Relaxed surfaces of GaS (P63/mmc)

Miller indices refer to the conventional cell with roughly a = 3.6 Å, c = 15.5 Å. A slab's termination, or an adsorbate's site, needn't be the most stable one. Unless it was free, the lattice is the bulk crystal's, which may come from another functional.

A (0001) slab (4 Ga and 4 S atoms), relaxed in r2SCAN+rVV10:
8
Lattice="3.5794 0 0 -1.7897 3.0998 0 0 0 26.3031" pbc="T T F"
S 1.79 1.033 6.97
Ga 0 2.067 8.041
Ga 0 2.067 10.479
S 1.79 1.033 11.55
S 0 2.067 14.753
Ga 1.79 1.033 15.824
Ga 1.79 1.033 18.262
S 0 2.067 19.333
